Relaxed point defects in Mg2GaSbO6 (R3)

Each is one defect in a periodic cell, named by the atoms that it adds and removes. Nearby atoms may have rearranged, and its site needn't be the most stable one. Unless it was free, the lattice is the bulk crystal's, which may come from another functional.

Ga in place of one O atom (Ga9Mg16O47Sb8, charge +2, atomic moments summing to 0.9 μB), loosely relaxed in r2SCAN:
80
Lattice="-5.1128 -8.8557 0 -10.2257 0 0 -5.1128 -2.9519 -9.2989" pbc="T T T"
Mg -15.356 -8.861 -8.971
Mg -10.202 -8.836 -9.011
Mg -7.711 -4.462 -9.044
Mg -12.737 -4.448 -9.033
O -9.23 -10.422 -8.242
O -14.579 -4.555 -8.188
O -11.919 -2.822 -8.162
O -6.943 -2.773 -8.233
O -14.31 -10.373 -8.129
O -17.193 -9.009 -8.073
O -12.038 -8.951 -8.126
O -14.486 -7.208 -8.117
O -6.648 -5.968 -8.136
O -9.478 -4.537 -8.052
O -9.408 -7.206 -8.038
O -11.743 -5.931 -8.035
Ga -5.203 -2.96 -7.733
Ga -12.751 -7.366 -7.25
Ga -10.221 -2.922 -7.273
Ga -7.651 -7.401 -7.235
Sb -12.782 -10.309 -6.831
Sb -15.319 -5.913 -6.842
Sb -17.9 -10.381 -6.727
Sb -10.18 -5.877 -6.689
O -10.959 -10.462 -6.012
O -5.793 -4.247 -6.03
O -16.056 -10.489 -5.896
O -13.451 -8.741 -5.87
O -8.376 -8.668 -5.855
O -16.312 -7.28 -5.87
O -13.621 -6.036 -5.868
O -8.592 -2.868 -5.873
O -11.231 -7.271 -5.813
O -8.449 -6.013 -5.822
O -10.924 -4.299 -5.821
Mg -15.314 -8.844 -5.056
Mg -10.212 -8.802 -5.051
Ga -4.587 -2.856 -5.148
Mg -7.569 -4.37 -5.022
Mg -12.668 -4.557 -4.934
Mg -12.772 -7.419 -4.356
Mg -7.652 -7.352 -4.379
Mg -10.197 -2.936 -4.397
O -11.744 -8.947 -3.462
O -6.636 -8.903 -3.483
O -14.592 -7.514 -3.47
O -9.495 -7.506 -3.46
O -4.293 -1.4 -3.507
O -9.413 -1.314 -3.477
O -11.964 -5.764 -3.429
O -6.824 -5.718 -3.442
O -9.216 -4.479 -3.45
O -4.108 -4.49 -3.41
O -12.061 -3.094 -3.437
O -6.916 -3.066 -3.443
Ga -2.499 -1.455 -2.652
Ga -5.102 -5.974 -2.615
Ga -10.212 -5.909 -2.609
Mg -5.136 -2.98 -2.557
Ga -7.713 -1.48 -2.65
Sb -15.323 -8.866 -2.167
Sb -10.229 -8.824 -2.153
Sb -12.751 -4.467 -2.101
Sb -7.704 -4.442 -2.146
O -13.582 -9.05 -1.254
O -8.496 -9.054 -1.283
O -5.906 -4.45 -1.267
O -3.421 -2.894 -1.272
O -5.99 -1.538 -1.296
O -10.945 -7.284 -1.216
O -5.832 -7.276 -1.246
O -13.791 -5.854 -1.208
O -8.679 -5.849 -1.222
O -11.047 -4.605 -1.191
O -8.371 -2.848 -1.229
O -11.24 -1.42 -1.236
Mg -7.69 -7.39 -0.413
Mg -10.204 -2.962 -0.399
Mg -12.773 -7.405 -0.333
Mg -5.111 -2.956 -0.065

Ga in place of one O atom (Ga9Mg16O47Sb8, charge +4, atomic moments summing to 0.6 μB), loosely relaxed in r2SCAN:
80
Lattice="-5.1128 -8.8557 0 -10.2257 0 0 -5.1128 -2.9519 -9.2989" pbc="T T T"
Mg -10.216 -5.911 -9.293
Mg -15.33 -8.853 -8.994
Mg -10.209 -8.838 -9.019
Mg -7.691 -4.461 -9.048
Mg -12.737 -4.441 -9.026
O -9.194 -10.419 -8.178
O -14.567 -4.54 -8.152
O -6.931 -2.775 -8.223
O -14.332 -10.397 -8.138
O -17.187 -8.969 -8.124
O -12.033 -8.965 -8.124
O -14.465 -7.197 -8.14
O -6.629 -5.945 -8.12
O -11.942 -2.816 -8.116
O -9.413 -7.233 -8.018
O -11.747 -5.924 -8.016
O -9.457 -4.557 -8.017
Ga -5.202 -2.958 -7.663
Ga -12.745 -7.377 -7.254
Ga -7.643 -7.371 -7.251
Ga -10.209 -2.953 -7.257
Sb -12.807 -10.311 -6.855
Sb -17.848 -10.312 -6.815
Sb -15.295 -5.928 -6.844
Sb -10.199 -5.903 -6.663
O -10.936 -10.503 -6.008
O -5.77 -4.232 -5.984
O -16.111 -10.498 -5.888
O -13.457 -8.751 -5.884
O -8.36 -8.751 -5.856
O -16.313 -7.281 -5.885
O -13.618 -6.029 -5.86
O -8.595 -2.864 -5.864
O -11.241 -7.3 -5.806
O -8.463 -6.09 -5.816
O -10.907 -4.302 -5.806
Mg -15.312 -8.84 -5.058
Mg -10.196 -8.818 -5.066
Mg -7.674 -4.45 -5.056
Mg -12.669 -4.547 -4.954
Ga -5.235 -2.925 -4.74
Mg -12.765 -7.421 -4.366
Mg -7.631 -7.375 -4.373
Mg -10.195 -2.927 -4.38
O -4.178 -4.335 -3.552
O -4.327 -1.507 -3.561
O -11.731 -8.961 -3.466
O -6.626 -8.898 -3.495
O -14.582 -7.502 -3.486
O -9.489 -7.53 -3.478
O -6.804 -5.703 -3.465
O -9.165 -4.472 -3.475
O -12.073 -3.077 -3.473
O -6.774 -3.03 -3.502
O -9.399 -1.304 -3.484
O -11.967 -5.743 -3.442
Ga -5.079 -5.955 -2.664
Ga -2.492 -1.44 -2.681
Ga -10.193 -5.911 -2.63
Ga -7.71 -1.459 -2.646
Mg -5.076 -2.959 -2.349
Sb -15.32 -8.853 -2.172
Sb -10.241 -8.805 -2.148
Sb -7.68 -4.478 -2.145
Sb -12.703 -4.432 -2.119
O -8.501 -9.079 -1.329
O -13.804 -5.807 -1.297
O -5.896 -4.451 -1.258
O -8.322 -2.845 -1.295
O -5.979 -1.512 -1.26
O -13.581 -9.04 -1.243
O -10.952 -7.266 -1.23
O -5.807 -7.261 -1.245
O -8.662 -5.871 -1.239
O -11.005 -4.584 -1.225
O -3.392 -2.905 -1.246
O -11.232 -1.416 -1.248
Mg -12.786 -7.372 -0.396
Mg -7.673 -7.415 -0.434
Mg -10.173 -2.941 -0.417

Ga in place of one O atom (Ga9Mg16O47Sb8, charge -2, atomic moments summing to 0.9 μB), loosely relaxed in r2SCAN:
80
Lattice="-5.1128 -8.8557 0 -10.2257 0 0 -5.1128 -2.9519 -9.2989" pbc="T T T"
Ga -15.482 -11.023 -9.126
Mg -15.554 -8.441 -9.082
Mg -12.755 -4.484 -9.05
Mg -7.609 -4.422 -9.041
Mg -10.246 -8.82 -8.946
O -11.999 -2.792 -8.273
O -6.756 -2.827 -8.205
O -9.233 -10.324 -8.076
O -12.05 -8.904 -8.144
O -14.503 -7.161 -8.063
O -9.404 -7.199 -8.078
O -11.762 -5.969 -8.064
O -6.634 -5.952 -8.076
O -9.458 -4.565 -8.064
O -14.592 -4.53 -8.099
O -17.182 -8.882 -8.029
Ga -5.114 -2.912 -7.273
Ga -12.772 -7.398 -7.205
Ga -7.675 -7.346 -7.171
Ga -10.022 -3.01 -6.939
Sb -15.318 -5.86 -6.754
Sb -10.225 -5.909 -6.77
Sb -17.88 -10.315 -6.673
Sb -12.828 -10.334 -6.714
O -13.903 -3.002 -5.866
O -15.928 -10.499 -5.819
O -11.047 -10.492 -5.84
O -13.445 -8.565 -5.764
O -8.435 -8.645 -5.796
O -16.316 -7.271 -5.817
O -11.199 -7.285 -5.808
O -8.507 -6.068 -5.83
O -13.603 -5.998 -5.842
O -10.992 -4.351 -5.849
O -5.879 -4.349 -5.833
O -8.669 -3.122 -5.619
Mg -15.258 -8.8 -5.015
Mg -10.245 -8.849 -4.98
Mg -12.805 -4.404 -4.995
Mg -7.627 -4.544 -4.914
Mg -5.137 -2.978 -4.384
Mg -12.735 -7.363 -4.315
Mg -7.687 -7.418 -4.313
Mg -10.155 -2.981 -4.232
O -11.731 -8.967 -3.454
O -6.542 -8.908 -3.519
O -12.061 -3.051 -3.496
O -4.221 -1.357 -3.483
O -14.55 -7.451 -3.412
O -9.516 -7.515 -3.407
O -6.867 -5.806 -3.377
O -11.971 -5.698 -3.427
O -9.233 -4.579 -3.358
O -4.109 -4.464 -3.418
O -6.96 -3.175 -3.439
O -9.323 -1.301 -3.446
Ga -5.101 -5.887 -2.566
Ga -7.613 -1.539 -2.616
Ga -2.442 -1.452 -2.634
Ga -10.257 -5.985 -2.549
Sb -15.262 -8.85 -2.157
Sb -10.145 -9.033 -2.102
Sb -7.699 -4.478 -2.069
Sb -12.776 -4.381 -2.127
O -8.178 -9.053 -1.311
O -11.048 -4.32 -1.252
O -6.18 -1.735 -1.3
O -11.105 -1.44 -1.286
O -13.569 -9.019 -1.206
O -5.729 -7.277 -1.208
O -13.829 -5.733 -1.169
O -5.967 -4.641 -1.178
O -8.434 -2.899 -1.194
O -3.275 -2.824 -1.2
O -11.232 -6.814 -1.063
O -8.703 -5.882 -1.106
Mg -7.502 -7.397 -0.352
Mg -12.986 -7.304 -0.302
Mg -5.095 -3.036 -0.334
Mg -10.186 -2.822 -0.31

Ga in place of one Mg atom (Ga9Mg15O48Sb8, charge +1), loosely relaxed in r2SCAN:
80
Lattice="-5.1128 -8.8557 0 -10.2257 0 0 -5.1128 -2.9519 -9.2989" pbc="T T T"
Mg -15.339 -8.856 -8.988
Mg -10.226 -8.882 -8.987
Mg -12.808 -4.416 -8.986
Mg -7.648 -4.413 -8.985
O -14.324 -10.391 -8.091
O -9.212 -10.392 -8.087
O -17.178 -8.967 -8.091
O -12.059 -8.968 -8.089
O -14.517 -7.209 -8.091
O -9.426 -7.183 -8.122
O -11.733 -5.955 -8.119
O -6.658 -5.958 -8.088
O -9.519 -4.572 -8.122
O -14.623 -4.539 -8.088
O -11.963 -2.786 -8.089
O -6.846 -2.779 -8.088
Ga -12.788 -7.39 -7.246
Ga -7.659 -7.378 -7.245
Ga -5.114 -2.952 -7.234
Ga -10.234 -2.942 -7.245
Sb -17.899 -10.33 -6.78
Sb -12.783 -10.336 -6.778
Sb -15.333 -5.903 -6.78
Sb -10.224 -5.904 -6.74
O -8.395 -8.741 -5.866
O -11.23 -7.321 -5.855
O -13.599 -6.07 -5.866
O -8.496 -6.063 -5.853
O -10.951 -4.325 -5.854
O -8.683 -2.899 -5.867
O -16.18 -10.499 -5.846
O -11.065 -10.5 -5.841
O -13.495 -8.76 -5.847
O -16.342 -7.305 -5.846
O -5.826 -4.332 -5.842
O -13.787 -2.879 -5.842
Mg -15.339 -8.856 -5.01
Mg -10.22 -8.865 -5.004
Mg -12.793 -4.428 -5.005
Mg -7.664 -4.417 -5.002
Mg -12.778 -7.389 -4.341
Mg -7.665 -7.37 -4.341
Mg -10.237 -2.952 -4.341
Mg -5.113 -2.952 -4.344
O -11.763 -8.928 -3.404
O -6.652 -8.897 -3.438
O -14.608 -7.503 -3.439
O -9.504 -7.494 -3.438
O -11.966 -5.736 -3.439
O -6.837 -5.722 -3.403
O -9.213 -4.481 -3.438
O -4.102 -4.484 -3.429
O -12.08 -3.063 -3.404
O -6.946 -3.061 -3.43
O -9.42 -1.31 -3.44
O -4.29 -1.31 -3.43
Ga -10.226 -5.902 -2.592
Ga -5.096 -5.92 -2.602
Ga -7.692 -1.482 -2.603
Ga -2.55 -1.453 -2.602
Sb -15.339 -8.857 -2.122
Sb -10.211 -8.854 -2.122
Sb -12.789 -4.445 -2.12
Sb -7.683 -4.413 -2.123
O -13.604 -9.03 -1.203
O -8.494 -9.028 -1.197
O -10.937 -7.29 -1.195
O -5.829 -7.266 -1.205
O -13.798 -5.843 -1.197
O -8.668 -5.827 -1.193
O -11.073 -4.593 -1.193
O -5.932 -4.515 -1.158
O -3.351 -2.876 -1.157
O -8.386 -2.838 -1.196
O -6.059 -1.462 -1.156
O -11.244 -1.415 -1.204
Mg -12.779 -7.381 -0.352
Mg -7.67 -7.377 -0.352
Mg -10.23 -2.954 -0.351
Ga -5.114 -2.953 -0.325

Ga in place of one Sb atom (Ga9Mg16O48Sb7, charge -2), loosely relaxed in r2SCAN:
80
Lattice="-5.1128 -8.8557 0 -10.2257 0 0 -5.1128 -2.9519 -9.2989" pbc="T T T"
Mg -15.341 -8.858 -8.955
Mg -10.221 -8.836 -8.968
Mg -12.767 -4.449 -8.967
Mg -7.696 -4.437 -8.968
O -14.341 -10.414 -8.075
O -9.212 -10.393 -8.088
O -12.073 -8.987 -8.099
O -17.187 -8.948 -8.076
O -14.493 -7.216 -8.075
O -9.432 -7.244 -8.109
O -6.639 -5.965 -8.098
O -11.784 -5.928 -8.107
O -9.468 -4.55 -8.108
O -14.622 -4.544 -8.087
O -11.971 -2.77 -8.099
O -6.851 -2.783 -8.088
Ga -12.676 -7.322 -7.235
Ga -7.779 -7.32 -7.236
Ga -10.228 -3.079 -7.235
Ga -5.115 -2.954 -7.238
Sb -17.878 -10.326 -6.775
Sb -12.801 -10.322 -6.773
Sb -15.341 -5.929 -6.774
Ga -10.228 -5.905 -6.729
O -11.062 -10.492 -5.854
O -5.838 -4.336 -5.854
O -13.781 -2.891 -5.853
O -16.173 -10.477 -5.84
O -13.522 -8.769 -5.839
O -8.391 -8.789 -5.826
O -16.325 -7.329 -5.839
O -11.272 -7.306 -5.846
O -13.641 -6.054 -5.825
O -8.492 -6.112 -5.845
O -10.918 -4.299 -5.844
O -8.647 -2.876 -5.824
Mg -10.25 -8.799 -5.054
Mg -7.709 -4.481 -5.053
Mg -12.721 -4.442 -5.052
Mg -15.34 -8.858 -5.002
Mg -12.758 -7.375 -4.392
Mg -7.689 -7.365 -4.392
Mg -10.232 -2.98 -4.393
Mg -5.115 -2.954 -4.359
O -11.779 -8.913 -3.428
O -6.661 -8.902 -3.431
O -14.605 -7.497 -3.433
O -9.508 -7.5 -3.427
O -11.965 -5.731 -3.428
O -6.846 -5.746 -3.429
O -9.208 -4.487 -3.425
O -4.101 -4.48 -3.438
O -12.056 -3.059 -3.426
O -6.945 -3.069 -3.437
O -9.417 -1.319 -3.432
O -4.3 -1.312 -3.438
Ga -10.227 -5.907 -2.594
Ga -5.108 -5.904 -2.586
Ga -7.672 -1.482 -2.586
Ga -2.563 -1.474 -2.586
Sb -15.338 -8.856 -2.131
Sb -10.231 -8.865 -2.126
Sb -12.791 -4.427 -2.127
Sb -7.661 -4.43 -2.128
O -13.622 -9.022 -1.192
O -8.495 -9.011 -1.216
O -10.944 -7.283 -1.194
O -5.831 -7.286 -1.194
O -13.782 -5.856 -1.217
O -8.674 -5.838 -1.194
O -11.062 -4.595 -1.194
O -5.943 -4.59 -1.202
O -8.404 -2.852 -1.217
O -3.28 -2.853 -1.202
O -11.227 -1.408 -1.195
O -6.117 -1.419 -1.202
Mg -12.781 -7.381 -0.339
Mg -7.673 -7.381 -0.34
Mg -10.227 -2.956 -0.339
Mg -5.115 -2.957 -0.183

Ga in place of one Sb atom (Ga9Mg16O48Sb7, charge -1, atomic moments summing to 0.9 μB), loosely relaxed in r2SCAN:
80
Lattice="-5.1128 -8.8557 0 -10.2257 0 0 -5.1128 -2.9519 -9.2989" pbc="T T T"
Mg -15.338 -8.858 -8.967
Mg -10.226 -8.854 -8.986
Mg -12.786 -4.406 -8.994
Mg -7.689 -4.443 -8.984
O -14.344 -10.417 -8.076
O -9.214 -10.39 -8.087
O -12.072 -8.978 -8.096
O -17.185 -8.944 -8.076
O -14.475 -7.208 -8.08
O -9.434 -7.231 -8.097
O -6.642 -5.971 -8.094
O -11.786 -5.925 -8.135
O -9.502 -4.565 -8.092
O -14.621 -4.543 -8.089
O -11.971 -2.766 -8.098
O -6.856 -2.789 -8.088
Ga -12.698 -7.348 -7.202
Ga -7.744 -7.338 -7.217
Ga -10.247 -3.048 -7.22
Ga -5.116 -2.953 -7.237
Sb -17.887 -10.322 -6.776
Sb -12.802 -10.335 -6.777
Sb -15.336 -5.918 -6.775
Ga -10.195 -5.902 -6.683
O -11.065 -10.494 -5.856
O -11.252 -7.305 -5.865
O -10.938 -4.317 -5.859
O -5.834 -4.334 -5.853
O -13.784 -2.887 -5.855
O -16.176 -10.484 -5.842
O -13.51 -8.771 -5.836
O -8.392 -8.777 -5.831
O -16.321 -7.323 -5.841
O -13.625 -6.058 -5.836
O -8.477 -6.106 -5.843
O -8.66 -2.888 -5.834
Mg -15.34 -8.86 -5.001
Mg -10.244 -8.814 -5.038
Mg -7.697 -4.467 -5.036
Mg -12.739 -4.435 -5.038
Mg -12.763 -7.376 -4.372
Mg -7.681 -7.37 -4.371
Mg -10.234 -2.973 -4.378
Mg -5.113 -2.953 -4.353
O -11.775 -8.913 -3.433
O -6.658 -8.905 -3.434
O -14.608 -7.498 -3.433
O -9.509 -7.499 -3.43
O -11.965 -5.733 -3.43
O -6.846 -5.743 -3.429
O -9.208 -4.486 -3.432
O -4.1 -4.483 -3.437
O -12.059 -3.062 -3.43
O -6.945 -3.069 -3.437
O -9.414 -1.32 -3.432
O -4.297 -1.313 -3.438
Ga -10.227 -5.906 -2.594
Ga -5.109 -5.905 -2.59
Ga -7.67 -1.481 -2.594
Ga -2.561 -1.475 -2.591
Sb -15.342 -8.858 -2.129
Sb -10.228 -8.866 -2.128
Sb -12.788 -4.425 -2.127
Sb -7.665 -4.429 -2.13
O -13.619 -9.018 -1.199
O -8.498 -9.02 -1.208
O -10.942 -7.283 -1.197
O -5.833 -7.285 -1.195
O -13.786 -5.847 -1.208
O -8.674 -5.838 -1.197
O -11.061 -4.596 -1.195
O -5.95 -4.592 -1.192
O -8.393 -2.853 -1.202
O -3.282 -2.862 -1.188
O -11.231 -1.411 -1.195
O -6.117 -1.415 -1.198
Mg -12.78 -7.375 -0.346
Mg -7.676 -7.385 -0.347
Mg -10.228 -2.956 -0.348
Mg -5.12 -2.959 -0.241

Sb in place of one O atom (Ga8Mg16O47Sb9, charge +1), loosely relaxed in r2SCAN:
80
Lattice="-5.1128 -8.8557 0 -10.2257 0 0 -5.1128 -2.9519 -9.2989" pbc="T T T"
Mg -10.217 -8.864 -8.973
Mg -15.322 -8.833 -8.982
Mg -7.639 -4.398 -9.01
Mg -12.744 -4.386 -8.948
O -9.325 -7.209 -8.18
O -9.456 -4.508 -8.214
O -11.853 -2.732 -8.181
O -9.199 -10.392 -8.064
O -14.272 -10.335 -8.113
O -17.136 -8.916 -8.127
O -14.52 -7.156 -8.105
O -6.601 -5.909 -8.104
O -6.874 -2.738 -8.121
O -12.024 -8.928 -8.046
O -11.739 -5.921 -8.04
O -14.522 -4.444 -7.926
Ga -12.789 -7.371 -7.259
Ga -7.588 -7.35 -7.251
Ga -10.157 -2.92 -7.299
Ga -5.213 -2.875 -7.29
Sb -10.043 -5.892 -6.929
Sb -12.782 -10.296 -6.764
Sb -17.755 -10.233 -6.788
Sb -15.328 -5.873 -6.74
O -15.934 -10.405 -5.923
O -8.369 -8.629 -5.893
O -8.401 -6.042 -5.915
O -10.623 -4.341 -5.898
O -8.585 -2.881 -5.866
O -11.044 -10.454 -5.85
O -13.453 -8.752 -5.806
O -16.32 -7.295 -5.849
O -11.164 -7.137 -5.812
O -13.666 -6.274 -5.795
O -5.879 -4.306 -5.848
Mg -12.047 -5.397 -5.229
Sb -13.412 -3.295 -5.207
Mg -15.325 -8.802 -4.99
Mg -10.188 -8.782 -5.021
Mg -7.707 -4.436 -4.98
Mg -7.682 -7.356 -4.352
Mg -10.163 -2.88 -4.399
Mg -12.922 -7.57 -4.199
Mg -5.424 -2.791 -4.169
O -12.14 -2.967 -3.491
O -11.783 -8.951 -3.423
O -6.692 -8.894 -3.419
O -14.704 -7.463 -3.394
O -9.535 -7.461 -3.43
O -12.043 -5.828 -3.357
O -6.927 -5.705 -3.403
O -9.298 -4.47 -3.4
O -7.13 -3.041 -3.396
O -9.429 -1.256 -3.41
O -4.328 -1.253 -3.396
O -4.286 -4.402 -3.212
Ga -10.262 -5.9 -2.543
Ga -5.219 -5.899 -2.513
Ga -7.737 -1.446 -2.498
Ga -2.602 -1.397 -2.521
Sb -15.383 -8.831 -2.1
Sb -10.254 -8.822 -2.102
Sb -12.87 -4.441 -2.114
Sb -7.756 -4.411 -2.081
O -13.652 -8.992 -1.177
O -8.521 -8.976 -1.182
O -10.967 -7.254 -1.193
O -5.876 -7.267 -1.162
O -13.822 -5.85 -1.153
O -8.733 -5.822 -1.16
O -11.122 -4.554 -1.24
O -3.253 -2.814 -1.203
O -11.236 -1.393 -1.173
O -6.144 -1.41 -1.208
O -6.051 -4.584 -1.134
O -8.432 -2.824 -1.135
Mg -5.118 -2.942 -0.443
Mg -12.79 -7.376 -0.335
Mg -7.697 -7.345 -0.336
Mg -10.261 -2.959 -0.349

Sb in place of one O atom (Ga8Mg16O47Sb9, charge +3), loosely relaxed in r2SCAN:
80
Lattice="-5.1128 -8.8557 0 -10.2257 0 0 -5.1128 -2.9519 -9.2989" pbc="T T T"
Mg -10.298 -8.787 -9.079
Mg -12.758 -4.488 -9.067
Mg -15.349 -8.851 -8.987
Mg -7.728 -4.473 -8.752
O -9.431 -10.511 -8.532
O -11.807 -2.825 -8.386
O -17.276 -8.921 -8.226
O -12.059 -8.981 -8.08
O -14.524 -7.204 -8.064
O -11.766 -5.973 -8.083
O -6.965 -2.784 -8.095
O -14.367 -10.331 -7.995
O -9.417 -7.259 -8.011
O -6.626 -5.947 -8.029
O -14.529 -4.505 -8.006
O -9.544 -4.548 -8.042
Sb -18.078 -10.477 -7.386
Ga -5.263 -2.98 -7.422
Ga -12.778 -7.382 -7.256
Ga -7.667 -7.386 -7.186
Ga -10.23 -2.935 -7.222
Sb -12.776 -10.324 -6.755
Sb -10.235 -5.893 -6.756
Sb -15.32 -5.908 -6.745
O -10.928 -10.522 -5.919
O -13.409 -8.756 -5.81
O -16.353 -7.324 -5.83
O -11.263 -7.246 -5.809
O -13.633 -6.124 -5.809
O -8.501 -6.055 -5.839
O -10.989 -4.279 -5.838
O -5.736 -4.262 -5.847
O -8.635 -2.898 -5.834
O -16.114 -10.465 -5.711
O -8.374 -8.759 -5.658
Mg -15.223 -8.803 -5.056
Mg -10.3 -8.764 -5.027
Mg -7.638 -4.439 -5.008
Mg -12.707 -4.677 -4.929
Sb -12.81 -1.651 -4.745
Mg -12.776 -7.421 -4.327
Mg -7.697 -7.294 -4.305
Mg -10.069 -2.982 -4.308
Mg -5.246 -2.981 -4.239
O -11.736 -8.938 -3.457
O -14.65 -7.507 -3.468
O -6.822 -5.68 -3.485
O -4.012 -4.409 -3.473
O -7.026 -3.061 -3.46
O -6.819 -9.074 -3.438
O -9.496 -7.534 -3.406
O -11.969 -5.753 -3.386
O -9.204 -4.54 -3.438
O -9.431 -1.278 -3.442
O -4.242 -1.391 -3.271
O -11.886 -2.967 -3.18
Ga -5.117 -5.878 -2.651
Ga -10.203 -5.92 -2.574
Ga -7.681 -1.484 -2.605
Sb -15.329 -8.855 -2.125
Sb -10.245 -8.857 -2.086
Sb -12.762 -4.429 -2.066
Sb -7.685 -4.434 -2.12
Ga -2.559 -1.47 -2.071
O -5.949 -7.287 -1.352
O -13.591 -9.053 -1.276
O -13.859 -5.821 -1.272
O -6.122 -1.461 -1.25
O -10.922 -7.251 -1.23
O -8.669 -5.84 -1.189
O -11.056 -4.614 -1.16
O -5.941 -4.565 -1.243
O -8.414 -2.863 -1.209
O -8.581 -9.019 -1.04
O -3.252 -2.913 -1.026
O -11.181 -1.323 -1.033
Mg -12.793 -7.365 -0.765
Mg -7.697 -7.364 -0.328
Mg -10.219 -2.982 -0.332
Mg -5.146 -2.951 -0.321

Sb in place of one O atom (Ga8Mg16O47Sb9, charge +5), loosely relaxed in r2SCAN:
80
Lattice="-5.1128 -8.8557 0 -10.2257 0 0 -5.1128 -2.9519 -9.2989" pbc="T T T"
Mg -15.441 -8.542 -9.113
Sb -15.193 -11.509 -8.983
Mg -10.211 -8.837 -8.99
Mg -12.838 -4.488 -8.978
Mg -7.561 -4.509 -8.962
O -9.179 -10.42 -8.124
O -17.113 -9.062 -8.129
O -12.168 -9.018 -8.141
O -14.491 -7.155 -8.138
O -9.368 -7.195 -8.121
O -11.717 -5.959 -8.097
O -6.621 -6.022 -8.124
O -14.648 -4.541 -8.122
O -6.953 -2.747 -8.109
O -9.47 -4.409 -7.964
O -11.875 -2.946 -7.974
Ga -12.811 -7.377 -7.285
Ga -7.625 -7.403 -7.26
Ga -5.083 -2.986 -7.268
Sb -17.898 -10.339 -6.795
Sb -10.232 -6.027 -6.765
Sb -15.336 -5.908 -6.782
Sb -12.672 -10.328 -6.715
Ga -10.282 -3.154 -6.54
O -13.587 -8.815 -5.951
O -10.969 -10.522 -5.879
O -8.337 -8.743 -5.908
O -11.28 -7.426 -5.914
O -16.34 -7.323 -5.875
O -13.61 -6.102 -5.874
O -8.498 -6.077 -5.881
O -5.836 -4.318 -5.885
O -13.757 -2.913 -5.897
O -16.219 -10.525 -5.754
O -8.609 -2.825 -5.753
O -10.943 -4.573 -5.615
Mg -10.154 -8.868 -5.197
Mg -15.363 -8.841 -4.994
Mg -12.855 -4.471 -4.975
Mg -7.637 -4.472 -4.992
Mg -12.812 -7.362 -4.371
Mg -7.634 -7.354 -4.374
Mg -5.098 -2.984 -4.368
Mg -10.263 -2.941 -3.968
O -9.558 -7.421 -3.569
O -11.842 -8.99 -3.536
O -14.617 -7.491 -3.451
O -12.115 -3.081 -3.455
O -9.468 -1.27 -3.451
O -4.232 -1.3 -3.533
O -6.701 -8.867 -3.384
O -11.988 -5.782 -3.361
O -6.85 -5.725 -3.424
O -4.105 -4.477 -3.444
O -9.143 -4.44 -3.449
O -6.88 -3.015 -3.37
Ga -10.209 -5.806 -2.693
Ga -7.784 -1.493 -2.663
Ga -5.102 -5.892 -2.624
Ga -2.518 -1.498 -2.624
Sb -10.256 -8.844 -2.439
Sb -15.338 -8.818 -2.131
Sb -12.816 -4.398 -2.12
Sb -7.637 -4.415 -2.114
O -11.04 -4.498 -1.286
O -13.578 -9.055 -1.24
O -8.64 -8.822 -1.168
O -10.991 -7.407 -1.166
O -5.718 -7.242 -1.181
O -13.814 -5.757 -1.172
O -8.743 -5.83 -1.226
O -5.963 -4.616 -1.16
O -8.336 -2.804 -1.216
O -3.28 -2.765 -1.216
O -11.262 -1.356 -1.206
O -5.823 -1.138 -0.932
Mg -7.502 -7.246 -0.493
Mg -12.938 -7.332 -0.447
Mg -5.093 -3.02 -0.377
Mg -10.201 -2.863 -0.377

Sb in place of one O atom (Ga8Mg16O47Sb9, charge +7), loosely relaxed in r2SCAN:
80
Lattice="-5.1128 -8.8557 0 -10.2257 0 0 -5.1128 -2.9519 -9.2989" pbc="T T T"
Mg -15.455 -8.542 -9.137
Sb -10.342 -3.097 -9.139
Mg -10.234 -8.865 -8.965
Mg -12.964 -4.599 -8.988
Mg -7.492 -4.451 -8.97
O -14.503 -7.142 -8.155
O -9.154 -10.413 -8.107
O -17.103 -9.072 -8.121
O -12.191 -8.996 -8.136
O -9.375 -7.17 -8.129
O -6.631 -6.008 -8.133
O -11.671 -5.915 -8.125
O -14.701 -4.528 -8.133
O -6.96 -2.693 -8.088
O -9.392 -4.239 -7.916
O -11.815 -2.997 -7.913
Ga -12.835 -7.356 -7.294
Ga -7.622 -7.374 -7.27
Ga -5.072 -2.973 -7.252
Sb -17.91 -10.278 -6.751
Sb -15.347 -5.896 -6.78
Sb -12.604 -10.283 -6.657
Sb -10.252 -6.06 -6.73
Ga -10.252 -3.122 -6.417
O -10.914 -10.508 -5.854
O -13.582 -8.789 -5.949
O -8.338 -8.684 -5.901
O -11.301 -7.441 -5.921
O -16.342 -7.309 -5.879
O -13.604 -6.087 -5.901
O -8.498 -6.029 -5.92
O -5.817 -4.295 -5.884
O -13.716 -2.902 -5.911
O -16.202 -10.468 -5.771
O -8.575 -2.773 -5.731
O -10.943 -4.587 -5.624
Mg -10.142 -8.844 -5.227
Mg -15.342 -8.802 -4.982
Mg -12.856 -4.469 -4.986
Mg -7.611 -4.449 -4.998
Mg -12.829 -7.357 -4.378
Mg -7.596 -7.333 -4.385
Mg -5.095 -2.983 -4.35
Mg -10.23 -2.896 -3.847
O -9.531 -7.361 -3.581
O -11.823 -8.962 -3.535
O -9.127 -4.421 -3.496
O -12.095 -3.114 -3.486
O -4.176 -1.268 -3.544
O -6.707 -8.853 -3.357
O -14.615 -7.477 -3.436
O -6.851 -5.718 -3.438
O -4.106 -4.478 -3.439
O -6.873 -3.016 -3.361
O -9.431 -1.224 -3.45
O -11.988 -5.825 -3.333
Ga -10.201 -5.739 -2.75
Ga -2.464 -1.536 -2.671
Ga -5.118 -5.897 -2.623
Ga -7.753 -1.491 -2.648
Sb -10.211 -8.794 -2.528
Sb -15.316 -8.812 -2.116
Sb -12.821 -4.411 -2.133
Sb -7.656 -4.426 -2.133
O -8.785 -5.851 -1.259
O -11.047 -4.51 -1.31
O -13.546 -9.066 -1.208
O -5.709 -7.265 -1.152
O -6.02 -4.701 -1.151
O -8.398 -2.834 -1.244
O -3.264 -2.743 -1.238
O -11.259 -1.366 -1.228
O -13.839 -5.714 -1.146
O -5.883 -1.379 -1.149
O -8.747 -8.794 -0.986
O -10.991 -7.537 -0.992
Mg -7.507 -7.217 -0.49
Mg -5.054 -3.197 -0.463
Mg -12.993 -7.298 -0.441
Mg -10.247 -2.891 -0.38
